Computed properties of LaSc2S4Br (P4/mmm)

The formula and the starting structure were drawn at random, so another structure may well be more stable.

The geometry is from PBEsol (our DFT code, 420 eV cutoff) under symmetry constraints. Single-point runs followed with the hybrid HSE06 (our DFT code). Values from the machine-learned potential MACE-MPA-0 follow a separate relaxation.

Computing times, on virtual CPUs of a shared Intel Xeon (Granite Rapids) server
Method | k-points | One run
PBEsol (our DFT code) | 6×6×3 | 33 s on 1 CPU
r2SCAN (our DFT code) | 6×6×3 | 41 s on 1 CPU
HSE06 (our DFT code) | 3×3×2 | 95 s on 1 CPU
MACE-MPA-0 | n/a | under 1 s on 1 CPU
One run is the wall time to compute the 8-atom cell from scratch, at fixed geometry with those k-points, plus any analysis of its bands, orbitals and charges, which differs between methods.

The formation energy's elemental references include the Br2 molecule and the S8 molecule.

The crystal is tetragonal (P4/mmm). Its primitive cell in JSON:
{"lattice_angstrom": [[0.0, 4.7715, 0.0], [0.0, 0.0, 4.7715], [10.0363, 0.0, 0.0]], "species": ["S", "S", "S", "S", "Sc", "Sc", "Br", "La"], "fractional": [[0.0, 0.5, 0.3276], [0.5, 0.0, 0.3276], [0.5, 0.0, 0.6724], [0.0, 0.5, 0.6724], [0.0, 0.0, 0.2572], [0.0, 0.0, 0.7428], [0.0, 0.0, 0.0], [0.5, 0.5, 0.5]]}

Property | PBEsol | HSE06 | MACE-MPA-0
Band gap (eV) | 0.68 | 1.52 | n/a
Formation energy (eV/atom) | −1.902 | n/a | −1.901
Volume per atom (Å³) | 28.56 | n/a | 30.11
Bulk modulus (GPa) | 57 | n/a | 53
Harmonic-mean electron mass (m_e) | 0.721 | n/a | n/a

In PBEsol the gap is direct; the valence edge is mainly S p; the conduction edge is mainly Sc d.

At 0 K, PBEsol finds a vibration that is very soft or unstable, though local-orbital PBE in the program CP2K finds no imaginary vibration at the zone centre.